Relaxed structures from a DFT study of these cases:
- an O vacancy with added 2 H near the interface of amorphous Al2O3 on amorphous InGaZn4O7
- an O vacancy near the interface of amorphous Al2O3 on amorphous InGaZn4O7

They can include metastable forms and reference structures, such as a clean host or a free molecule. Learned potentials proposed many of the starting structures, and made any amorphous part.

A periodic cell (Al52Ga11H2In11O154Zn44), relaxed in r2SCAN:
274
Lattice="11 0 0 0 11 0 0 0 25.5228" pbc="T T T"
Al 3.621 1.354 0.014
Zn 3.544 4.376 0.061
Zn 0.56 1.34 0.221
O 5.504 3.897 0.158
O 8.557 7.731 0.162
Al 10.681 4.564 0.354
Zn 2.205 6.988 0.442
Zn 5.079 8.623 0.419
Ga 6.633 0.482 0.525
Zn 10.498 7.876 0.493
O 6.996 9.711 0.595
In 7.549 5.783 0.7
O 3.194 8.851 0.796
Zn 8.608 2.295 1.432
O 2.977 5.58 1.44
O 5.994 7.185 1.428
O 3.925 1.883 1.666
O 10.413 1.541 1.806
O 6.857 1.363 2.112
O 7.729 3.955 2.063
O 10.85 4.448 2.133
O 0.88 7.582 2.08
In 7.749 8.418 2.144
In 5.672 3.179 2.291
Zn 4.457 6.485 2.396
O 8.66 6.547 2.52
Zn 1.348 5.656 2.618
Zn 2.366 8.888 2.671
Zn 10.714 10.882 2.779
Ga 3.055 0.955 3.042
O 9.557 9.325 2.962
O 1.675 10.684 2.982
Zn 0.327 2.759 3.18
O 4.874 4.853 3.342
In 8.942 4.793 3.638
Zn 10.534 7.679 3.554
O 3.799 7.883 3.623
O 6.979 9.569 3.668
O 4.432 10.943 3.727
Zn 6.357 0.571 3.816
O 2.159 2.426 3.8
O 5.415 2.445 4.426
Zn 5.237 8.991 4.404
O 1.925 5.466 4.482
Ga 8.687 10.012 4.621
O 10.195 3.35 4.716
In 3.404 3.856 4.706
O 10.313 0.166 4.772
Zn 5.758 5.782 4.829
O 0.997 8.416 4.817
O 9.943 6.349 5.01
Zn 2.636 7.262 5.105
Zn 1.094 10.384 5.162
O 7.691 0.447 5.335
O 7.568 5.01 5.272
O 6.405 7.418 5.543
Zn 4.407 0.702 5.579
Zn 9.459 1.629 5.837
In 0.344 4.85 5.821
Ga 8.184 6.884 5.897
O 8.96 8.69 5.885
O 2.544 0.371 6.052
O 4.683 4.686 6.094
In 6.47 3.274 6.155
O 5.005 9.799 6.173
In 10.845 8.065 6.59
O 1.905 3.648 6.712
Zn 1.551 1.738 6.857
O 3.318 7.704 6.855
Zn 6.648 10.784 6.864
O 5.475 1.473 7.069
O 8.241 2.487 7.117
Zn 5.411 8.136 7.186
Zn 3.031 9.677 7.163
O 0.952 9.607 7.393
O 10.784 1.541 7.546
O 0.569 6.281 7.482
O 8.697 6.831 7.743
Zn 4.662 5.103 7.974
O 6.236 4.004 8.236
Zn 2.348 6.868 8.268
Zn 9.759 2.929 8.44
O 6.791 9.575 8.363
Zn 4.224 1.258 8.539
O 5.605 6.741 8.505
Zn 0.165 10.912 8.546
Ga 1.993 3.846 8.586
Zn 7.004 2.257 8.662
Zn 7.299 5.615 8.701
O 3.933 10.327 8.796
Zn 10.267 5.813 8.965
O 2.62 2.181 9.062
In 8.358 8.449 9.121
O 8.816 4.498 9.248
O 3.117 5.19 9.168
O 0.409 4.1 9.457
O 9.598 10.11 9.597
O 5.752 1.373 9.882
O 2.176 7.787 9.934
Zn 5.678 10.2 9.94
O 8.651 2.009 10.06
O 1.238 0.007 10.258
O 7.513 7.061 10.446
Zn 5.546 7.209 10.364
O 10.305 7.128 10.476
In 2.911 9.635 10.473
Ga 8.541 0.287 10.646
Ga 8.415 3.702 10.889
In 2.212 1.73 11.147
Zn 3.42 5.157 11.17
Ga 0.988 7.279 11.197
O 4.748 8.778 11.156
Zn 10.884 10.029 11.209
O 7.163 10.285 11.207
Ga 5.434 2.435 11.315
O 6.66 3.81 11.387
Zn 0.362 4.4 11.413
O 3.689 0.267 11.571
O 3.796 3.264 11.613
Zn 8.795 6.755 11.848
O 9.522 4.808 11.864
O 4.909 6.114 11.956
O 0.507 2.569 12.099
O 1.67 5.777 12.123
O 9.59 0.101 12.195
O 0.9 8.814 12.258
Zn 6.307 5.136 12.791
Zn 4.787 7.852 12.908
Ga 10.082 1.676 12.961
Zn 7.512 9.709 12.961
O 5.565 1.596 13.105
Al 4.065 0.544 13.239
O 8.493 2.601 13.155
O 8.769 8.279 13.349
O 2.8 1.639 13.635
Zn 10.601 8.353 13.586
O 7.858 5.937 13.665
Zn 4.149 3.203 13.845
Zn 9.136 4.52 13.774
O 3.061 7.586 13.854
Zn 1.335 2.818 14.106
Al 2.055 6.112 14.053
O 6.254 8.398 14.129
Ga 7.009 2.217 14.199
O 2.667 4.44 14.266
O 4.196 10.123 14.285
O 0 1.249 14.45
O 6.143 3.922 14.409
O 0.443 6.882 14.4
O 10.728 4.014 14.558
O 7.115 10.8 14.593
Al 7.756 7.392 14.746
Al 2.898 9.014 14.818
H 1.27 9.772 14.906
Al 5.748 9.792 15.278
Al 0.207 0.08 15.632
O 7.766 1.873 15.882
O 4.185 2.785 15.856
Al 6.14 4.956 15.919
O 9.234 7.627 15.963
O 9.628 10.335 15.985
Al 8.021 0.151 16.065
Al 3.033 4.181 16.116
O 4.442 5.395 16.082
O 1.993 6.05 16.143
O 6.8 6.588 16.074
Al 0.288 6.674 16.122
O 1.486 3.148 16.313
Al 10.833 3.824 16.26
O 3.277 8.737 16.457
O 5.305 0.115 16.62
O 6.61 9.033 16.703
O 7.546 4.295 16.903
O 10.336 5.436 16.897
Al 9.615 8.915 17.041
O 0.898 0.452 17.107
Al 4.764 1.74 17.086
O 9.849 2.877 17.304
O 0.418 8.213 17.292
Al 3.5 6.181 17.446
Al 7.954 2.617 17.532
Al 1.614 1.929 17.61
Al 8.696 5.431 17.634
Al 6.424 7.48 17.695
O 7.738 0.061 17.827
Al 2.282 8.77 17.833
O 3.274 1.499 18.032
O 3.094 4.506 17.978
Al 6.098 10.282 18.044
O 6.096 2.485 18.09
H 0.391 7.919 18.247
O 5.057 6.484 18.356
O 7.783 6.648 18.535
O 2.534 7.218 18.567
O 9.451 9.424 18.709
O 2.352 10.065 18.935
O 1.062 2.875 18.991
O 5.819 8.802 18.997
O 8.717 1.956 19.151
Al 10.165 3.079 19.169
O 9.156 4.6 19.182
Al 8.926 0.186 19.29
O 5.179 0.217 19.404
Al 3.414 0.413 19.399
Al 2.499 4.084 19.579
Al 5.742 3.082 19.706
O 6.449 4.686 20.042
O 1.128 5.306 20.017
Al 5.198 5.929 20.033
O 0.703 8.395 20.027
Al 9.965 8.547 20.139
O 3.955 3.022 20.165
Al 8.127 5.65 20.196
O 10.679 0.266 20.263
Al 2.073 6.929 20.308
O 9.282 7.033 20.491
Al 1.205 10.141 20.452
O 3.57 5.56 20.59
Al 5.016 8.631 20.569
O 7.78 10.756 20.596
O 2.433 0.443 20.858
Al 6.164 0.347 20.987
O 10.502 3.057 20.984
O 3.283 8.32 20.962
O 5.866 7.151 21.143
O 5.996 2.097 21.159
Al 0.525 4.43 21.418
Al 10.748 1.449 21.689
O 9.569 9.213 21.705
O 5.295 9.949 21.671
Al 4.364 2.595 21.89
O 2.136 3.803 21.983
O 8.345 5.556 22.047
O 1.813 6.637 22.113
Al 9.02 7.279 22.237
Al 8.424 10.47 22.28
O 0.968 10.027 22.362
O 9.237 1.124 22.539
Al 3.277 5.321 22.497
Al 2.353 0.314 22.645
O 4.01 1.11 22.767
O 4.717 4.088 22.801
Al 2.954 8.056 22.753
O 1.074 1.619 22.929
O 6.829 0.324 22.957
O 10.755 4.848 22.96
O 7.617 7.981 22.983
O 4.21 6.82 23.106
Al 5.971 7.221 23.082
O 10.437 7.485 23.289
O 7.536 3.38 23.394
Al 8.938 4.58 23.362
Al 10.62 9.295 23.419
Al 5.057 10.512 23.414
O 3.261 9.815 23.484
Al 7.891 1.667 23.559
Al 0.825 6.349 23.681
Al 1.647 3.269 23.75
O 8.96 9.946 23.939
Al 6.031 4.233 24.012
O 2.272 5.077 24.058
O 5.742 8.847 24.113
O 6.542 5.891 24.191
O 1.95 7.834 24.236
Al 7.694 8.874 24.587
O 3.055 2.738 24.689
Al 2.121 9.549 25.027
O 5.045 0.39 25.08
O 0.412 3.164 25.085
O 9.067 4.71 25.134
O 0.304 9.507 25.108
O 7.992 1.461 25.273
O 2.171 0.334 25.387
O 0.337 6.13 25.43

A periodic cell (Al52Ga11H2In11O154Zn44, charge +1, net moment 1 μB), relaxed in r2SCAN:
274
Lattice="11 0 0 0 11 0 0 0 25.5228" pbc="T T T"
O 2.184 0.318 0.028
Al 3.624 1.351 0.062
Zn 3.575 4.392 0.05
Zn 0.557 1.327 0.202
O 5.524 3.89 0.174
O 8.569 7.757 0.18
Al 10.689 4.58 0.36
Zn 2.269 6.953 0.362
Zn 10.527 7.905 0.435
Zn 5.096 8.639 0.386
Ga 6.65 0.503 0.514
O 7.008 9.733 0.59
In 7.567 5.82 0.663
O 3.213 8.834 0.796
Zn 8.625 2.308 1.422
O 3.001 5.598 1.45
O 6.02 7.202 1.442
O 3.965 1.871 1.72
O 10.43 1.558 1.84
O 6.882 1.366 2.125
O 7.769 3.987 2.069
O 0.876 7.606 2.1
In 7.758 8.457 2.126
O 10.859 4.475 2.154
In 5.713 3.197 2.273
Zn 4.471 6.516 2.386
Zn 1.361 5.708 2.585
O 8.706 6.608 2.579
Zn 2.371 8.886 2.628
Zn 10.721 10.896 2.791
O 9.552 9.362 2.971
Ga 3.058 0.95 3.059
O 1.682 10.671 3.061
Zn 0.336 2.777 3.172
O 4.882 4.876 3.333
Zn 10.49 7.672 3.527
In 8.952 4.821 3.641
O 3.808 7.904 3.636
O 6.966 9.588 3.667
Zn 6.327 0.617 3.849
O 2.163 2.423 3.821
O 4.41 10.978 3.839
O 5.497 2.5 4.387
Zn 5.277 8.953 4.436
O 1.964 5.473 4.455
Ga 8.669 10.016 4.614
O 10.205 3.367 4.719
In 3.431 3.847 4.657
O 10.303 0.167 4.798
Zn 5.741 5.763 4.841
O 0.951 8.38 4.86
O 9.962 6.315 5.051
Zn 2.629 7.307 5.097
Zn 1.068 10.336 5.155
O 7.567 5.023 5.276
O 7.691 0.443 5.366
O 6.352 7.389 5.599
Zn 4.314 0.536 5.706
In 0.389 4.831 5.749
O 8.923 8.649 5.83
Zn 9.447 1.583 5.907
Ga 8.135 6.863 5.924
O 4.654 4.652 6.095
O 2.459 0.238 6.191
In 6.464 3.245 6.159
O 5.087 9.766 6.204
In 10.769 7.965 6.595
O 1.844 3.583 6.658
O 3.303 7.745 6.863
Zn 6.671 10.793 6.91
O 5.422 1.456 7.049
Zn 1.527 1.657 6.998
O 8.207 2.481 7.137
Zn 5.368 8.178 7.264
O 0.6 6.179 7.424
Zn 2.808 9.613 7.433
O 0.796 9.482 7.508
O 10.716 1.492 7.583
O 8.731 6.867 7.745
Zn 4.666 5.099 7.971
O 6.257 4.045 8.206
Zn 2.355 6.803 8.238
O 6.732 9.543 8.405
Zn 9.718 2.877 8.534
Ga 1.982 3.834 8.519
O 5.581 6.743 8.523
Zn 4.237 1.2 8.571
Zn 0.053 10.854 8.626
Zn 6.998 2.339 8.762
Zn 7.288 5.614 8.85
O 2.563 2.115 8.889
Zn 10.243 5.718 8.9
O 3.862 10.304 8.941
O 3.116 5.128 9.133
In 8.373 8.484 9.172
O 8.787 4.472 9.334
O 0.393 4.015 9.396
O 9.502 10.158 9.656
O 5.692 1.413 9.917
O 2.35 7.744 9.866
Zn 5.666 10.219 10.037
O 8.562 2.041 10.05
O 10.404 7.138 10.213
O 1.17 10.977 10.255
O 7.487 7.029 10.384
Zn 5.482 7.258 10.389
In 2.832 9.61 10.713
Ga 8.541 0.371 10.794
In 2.161 1.703 10.985
Ga 1.039 7.277 11.037
Ga 8.423 3.659 11.095
Zn 3.452 5.111 11.236
O 4.76 8.83 11.244
O 6.607 3.924 11.338
O 7.137 10.368 11.288
Ga 5.42 2.49 11.376
Zn 0.424 4.403 11.356
Zn 10.788 10.027 11.393
O 3.712 3.191 11.499
Zn 8.935 6.842 11.68
O 3.481 0.304 11.835
O 9.611 4.915 11.822
O 1.696 5.795 12.027
O 4.92 6.153 11.967
O 0.724 2.67 12.145
O 1.118 8.806 12.06
O 9.732 0.411 12.18
O 9.236 8.606 12.447
Zn 6.46 5.309 12.773
O 8.47 2.647 12.874
Zn 4.731 7.863 12.991
Zn 7.653 9.578 12.966
O 5.67 1.629 13.099
Ga 10.2 1.959 13.127
Al 4.171 0.548 13.414
O 8.021 6.199 13.61
Zn 10.728 8.471 13.58
Zn 9.643 5.176 13.782
O 2.96 7.619 13.9
Al 1.971 6.109 14.003
Ga 7.122 2.436 14.103
Zn 1.598 2.676 14.142
Zn 4.319 3.297 14.07
O 0.149 6.631 14.141
O 6.384 8.312 14.103
O 2.724 4.46 14.195
O 0.313 1.134 14.301
O 3.245 1.682 14.289
O 6.189 4.086 14.331
O 4.361 9.978 14.294
O 10.518 3.639 14.406
H 0.305 9.465 14.613
O 7.271 10.653 14.584
Al 7.611 7.293 14.966
Al 3.051 8.953 15.031
Al 5.882 9.77 15.253
H 2.007 10.185 15.291
Al 0.346 10.961 15.53
O 7.78 1.92 15.767
O 9.132 7.812 15.802
O 1.74 6.02 15.911
Al 8.109 0.22 16.003
O 4.334 5.723 15.997
Al 0.102 6.764 15.974
O 9.689 10.49 16.043
Al 10.765 3.791 16.123
Al 2.927 4.492 16.115
Al 5.889 4.789 16.065
O 1.499 3.26 16.231
O 4.597 3.275 16.155
O 6.824 6.391 16.228
O 5.354 0.162 16.543
O 10.089 5.429 16.568
O 3.288 8.356 16.649
O 6.465 8.924 16.705
O 0.852 0.566 17.037
O 7.388 4.17 16.998
O 0.393 8.28 16.963
Al 9.745 8.99 16.968
Al 4.842 1.796 17.086
O 9.849 2.878 17.251
Al 3.561 6.503 17.444
Al 1.622 2.008 17.51
Al 7.949 2.543 17.544
Al 8.557 5.364 17.557
O 7.724 0.066 17.753
Al 6.446 7.468 17.804
Al 1.953 8.646 17.834
O 3.283 1.523 17.907
O 3.042 4.755 17.905
Al 6.089 10.264 17.992
O 6.155 2.344 18.203
O 5.065 6.53 18.445
O 7.81 6.616 18.57
O 2.424 7.19 18.636
O 9.468 9.421 18.667
O 2.214 10.056 18.812
O 1.101 2.946 18.906
O 8.783 1.922 19.116
Al 10.204 3.077 19.111
O 9.189 4.585 19.104
O 5.954 8.822 19.065
Al 8.938 0.155 19.248
Al 3.331 0.356 19.246
O 5.088 0.143 19.33
Al 2.505 4.192 19.464
Al 5.741 3.103 19.722
O 3.935 3.115 20.086
O 6.471 4.691 20.068
O 1.143 5.29 20.08
Al 5.209 5.93 20.103
O 0.728 8.415 20.127
Al 9.997 8.507 20.072
Al 8.198 5.624 20.168
O 10.671 0.255 20.257
Al 2.025 6.96 20.346
Al 1.18 10.148 20.414
O 9.349 6.992 20.484
O 3.579 5.588 20.642
Al 5.035 8.651 20.577
O 7.75 10.805 20.561
O 2.444 0.425 20.784
Al 6.101 0.355 20.875
O 10.551 3.026 20.945
O 3.302 8.347 20.983
O 5.893 2.079 21.152
O 5.862 7.171 21.198
Al 0.586 4.356 21.437
Al 10.746 1.426 21.676
O 9.523 9.191 21.653
O 5.294 9.991 21.669
Al 4.235 2.645 21.845
O 8.378 5.548 22.041
O 2.206 3.752 22.06
O 1.832 6.643 22.151
Al 9.033 7.296 22.207
Al 8.402 10.485 22.234
O 0.953 10.067 22.354
O 9.233 1.13 22.525
Al 3.293 5.342 22.519
Al 2.352 0.319 22.58
O 3.957 1.154 22.771
O 4.719 4.091 22.816
Al 2.971 8.079 22.759
O 1.067 1.611 22.949
O 6.835 0.329 23.001
O 10.799 4.806 22.977
O 7.636 7.941 23.018
Al 5.976 7.228 23.095
O 4.212 6.84 23.167
O 10.439 7.496 23.293
O 7.558 3.381 23.407
Al 8.965 4.576 23.352
Al 10.619 9.316 23.381
Al 5.069 10.574 23.396
O 3.254 9.855 23.503
Al 7.903 1.662 23.558
Al 0.821 6.357 23.671
Al 1.65 3.261 23.789
O 8.966 9.954 23.904
Al 6.044 4.219 24.003
O 2.287 5.094 24.102
O 5.757 8.875 24.104
O 6.532 5.885 24.22
O 1.94 7.87 24.239
Al 7.705 8.894 24.564
O 3.027 2.736 24.773
Al 2.126 9.573 25.03
O 5.051 0.419 25.095
O 0.401 3.159 25.123
O 9.081 4.734 25.137
O 0.301 9.55 25.095
O 8.026 1.476 25.284
O 0.352 6.146 25.443

A periodic cell (Al52Ga11H2In11O154Zn44, charge +2), relaxed in r2SCAN:
274
Lattice="11 0 0 0 11 0 0 0 25.5228" pbc="T T T"
Al 3.591 1.38 0.001
Zn 3.493 4.362 0.057
Zn 0.543 1.377 0.189
O 5.431 3.806 0.185
O 8.579 7.777 0.218
Al 10.638 4.595 0.364
Zn 2.225 6.942 0.365
Zn 5.086 8.643 0.437
Ga 6.624 0.505 0.527
Zn 10.511 7.881 0.581
O 7.025 9.745 0.587
In 7.568 5.845 0.709
O 3.195 8.836 0.81
Zn 8.602 2.316 1.411
O 2.975 5.593 1.44
O 6.009 7.216 1.472
O 3.892 1.884 1.676
O 10.418 1.57 1.822
O 6.857 1.374 2.128
O 7.744 3.987 2.069
O 0.875 7.576 2.141
In 7.75 8.466 2.143
O 10.831 4.468 2.156
In 5.681 3.188 2.268
Zn 4.45 6.507 2.383
Zn 1.35 5.675 2.598
O 8.683 6.601 2.592
Zn 2.37 8.875 2.641
Zn 10.708 10.89 2.731
Ga 3.055 0.953 3.041
O 9.563 9.353 2.953
O 1.674 10.672 3.011
Zn 0.334 2.761 3.175
O 4.87 4.871 3.322
In 8.954 4.805 3.638
Zn 10.495 7.684 3.577
O 3.809 7.904 3.627
O 6.971 9.611 3.663
O 2.156 2.408 3.841
O 4.402 10.978 3.815
Zn 6.321 0.62 3.854
O 5.466 2.501 4.388
Zn 5.279 8.96 4.425
O 1.968 5.45 4.457
Ga 8.682 10.037 4.595
O 10.214 3.357 4.725
In 3.449 3.829 4.665
O 10.321 0.179 4.759
Zn 5.769 5.749 4.811
O 0.963 8.395 4.875
O 9.973 6.306 5.043
Zn 2.63 7.283 5.075
Zn 1.093 10.354 5.067
O 7.703 0.459 5.348
O 7.584 5.002 5.28
O 6.394 7.385 5.532
Zn 4.332 0.525 5.696
In 0.395 4.823 5.752
O 8.965 8.658 5.786
Zn 9.463 1.586 5.87
Ga 8.171 6.879 5.881
O 4.677 4.662 6.085
O 2.464 0.204 6.165
In 6.475 3.242 6.156
O 5.116 9.764 6.2
In 10.791 7.988 6.616
O 1.855 3.565 6.666
O 3.323 7.713 6.819
Zn 1.549 1.646 6.931
Zn 6.7 10.784 6.901
O 5.443 1.458 7.041
O 8.239 2.46 7.129
Zn 5.38 8.132 7.192
O 0.621 6.171 7.417
Zn 2.857 9.584 7.386
O 10.764 1.465 7.571
O 0.853 9.409 7.621
O 8.774 6.908 7.712
Zn 4.726 5.12 7.954
O 6.288 4.031 8.214
Zn 2.385 6.796 8.197
Zn 9.769 2.86 8.47
Ga 2.007 3.802 8.52
O 5.664 6.762 8.498
O 6.84 9.646 8.455
Zn 4.277 1.179 8.562
Zn 0.128 10.856 8.636
Zn 7.021 2.301 8.706
Zn 7.356 5.652 8.714
O 2.628 2.118 8.945
Zn 10.333 5.742 8.917
O 3.893 10.297 8.902
O 3.158 5.104 9.092
O 8.86 4.5 9.188
In 8.399 8.477 9.166
O 0.447 4.008 9.44
O 9.559 10.146 9.681
O 5.76 1.402 9.914
O 2.445 7.681 9.854
O 8.643 2.072 10.072
Zn 5.724 10.21 10.057
O 10.435 7.156 10.245
O 1.179 10.985 10.308
O 7.6 7.037 10.45
Zn 5.612 7.282 10.352
In 2.881 9.608 10.642
Ga 8.536 0.365 10.71
Ga 8.484 3.789 10.885
In 2.218 1.691 11.008
Ga 1.095 7.27 10.984
Zn 3.522 5.127 11.075
O 4.793 8.812 11.208
Ga 5.509 2.474 11.365
O 6.738 3.863 11.413
Zn 0.456 4.322 11.415
Zn 10.783 9.954 11.36
O 7.193 10.363 11.353
O 3.815 3.233 11.61
O 3.603 0.32 11.759
O 9.646 4.881 11.792
Zn 9.046 6.911 11.805
O 4.985 6.093 11.863
O 1.724 5.765 11.984
O 1.247 8.809 11.987
O 9.619 0.318 12.234
O 0.704 2.55 12.168
Zn 6.519 5.338 12.735
O 9.495 8.631 12.685
Zn 4.73 7.769 12.873
Zn 8.008 9.8 13.021
O 5.76 1.628 13.102
Ga 10.192 1.819 13.089
O 8.622 2.815 13.291
Al 4.243 0.587 13.358
O 8.121 6.099 13.625
Zn 0.143 8.697 13.689
Zn 4.206 3.42 13.81
Zn 9.437 4.716 13.78
Al 1.994 6.107 13.797
O 3.078 7.54 13.895
O 3.247 1.743 14.146
O 6.342 8.038 14.068
Ga 7.048 2.521 14.185
Zn 1.548 2.649 14.242
O 4.303 10.006 14.233
O 6.087 4.162 14.324
O 2.802 4.63 14.329
O 0.047 4.081 14.42
O 0.491 6.924 14.353
H 1.286 9.709 14.45
O 0.072 1.303 14.561
O 7.101 10.48 14.643
Al 2.823 9.045 14.758
Al 7.711 7.234 14.928
Al 5.789 9.378 15.054
O 8.982 8.138 15.763
O 7.507 1.837 15.883
Al 7.791 0.119 16.091
Al 5.81 4.838 16.058
Al 0.146 6.79 16.083
Al 10.591 1.21 16.214
O 4.58 3.355 16.196
Al 0.169 4.2 16.174
Al 2.966 4.461 16.214
O 4.264 5.829 16.23
O 9.499 10.802 16.183
O 1.736 3.113 16.275
O 6.917 6.396 16.283
O 1.409 5.588 16.405
O 3.028 9.134 16.445
O 9.88 5.589 16.472
H 4.143 10.815 16.521
O 4.993 0.271 16.721
O 6.022 8.902 16.739
Al 9.803 9.195 16.888
O 10.213 2.872 16.952
O 7.285 4.15 16.961
O 0.361 8.338 16.975
O 0.764 0.636 17.292
Al 4.694 1.995 17.26
Al 8.397 5.448 17.447
Al 7.68 2.549 17.568
Al 1.636 2.05 17.678
Al 3.621 6.238 17.832
Al 1.944 8.838 17.761
O 7.437 10.961 17.814
Al 6.406 7.49 17.876
O 3.245 1.578 18.133
O 3.147 4.576 18.13
Al 5.859 10.205 18.096
O 6.053 2.369 18.346
O 5.144 6.474 18.627
O 7.783 6.636 18.634
O 2.498 7.349 18.558
O 9.442 9.457 18.619
O 8.866 1.856 18.755
O 9.099 4.506 18.928
O 2.161 10.098 18.941
O 1.066 3.023 19.013
Al 10.212 3.09 19.011
Al 8.868 0.119 19.22
O 5.937 8.789 19.159
Al 3.263 0.372 19.43
O 5.006 0.11 19.469
Al 2.508 4.171 19.733
Al 5.692 3.097 19.893
O 1.119 5.409 20.041
Al 9.928 8.426 19.979
Al 8.247 5.564 20.134
O 0.662 8.453 20.143
O 6.501 4.638 20.153
O 10.576 0.306 20.304
O 3.918 3.038 20.277
Al 5.271 5.889 20.283
Al 1.942 7.079 20.32
O 9.496 6.837 20.466
Al 1.061 10.19 20.482
O 7.724 10.935 20.56
O 3.6 5.551 20.687
Al 5.004 8.615 20.656
O 2.334 0.445 20.914
O 10.394 3.12 20.89
Al 6.077 0.326 20.993
O 3.271 8.328 20.998
O 5.912 2.055 21.286
O 5.856 7.173 21.311
Al 0.425 4.495 21.376
O 9.28 9.098 21.481
Al 10.67 1.53 21.666
O 5.271 9.944 21.74
Al 4.281 2.579 21.994
O 2.044 3.857 21.965
O 8.303 5.564 22.013
O 1.788 6.679 22.143
Al 8.992 7.329 22.161
Al 8.43 10.506 22.201
O 0.841 10.076 22.442
O 9.186 1.177 22.532
Al 3.216 5.359 22.533
Al 2.255 0.326 22.694
Al 2.929 8.067 22.785
O 3.915 1.104 22.863
O 0.989 1.678 22.931
O 4.652 4.087 22.876
O 6.82 0.291 23.012
O 10.701 4.859 22.966
O 7.628 7.871 23.118
O 4.164 6.829 23.211
Al 5.947 7.219 23.191
O 10.4 7.538 23.265
O 7.49 3.395 23.427
Al 8.87 4.625 23.363
O 3.209 9.815 23.518
Al 5.029 10.511 23.457
Al 7.847 1.672 23.56
Al 10.641 9.297 23.552
Al 1.548 3.316 23.736
Al 0.752 6.382 23.668
O 8.989 9.943 23.856
Al 5.986 4.209 24.066
O 2.202 5.1 24.079
O 5.726 8.858 24.15
O 6.478 5.863 24.301
O 1.873 7.875 24.255
Al 7.725 8.897 24.583
O 2.942 2.752 24.709
O 5.019 0.397 25.122
O 0.338 3.191 25.102
O 9.03 4.753 25.144
Al 2.107 9.56 25.067
O 0.283 9.528 25.237
O 7.992 1.475 25.282
O 2.142 0.343 25.415
O 0.302 6.159 25.448
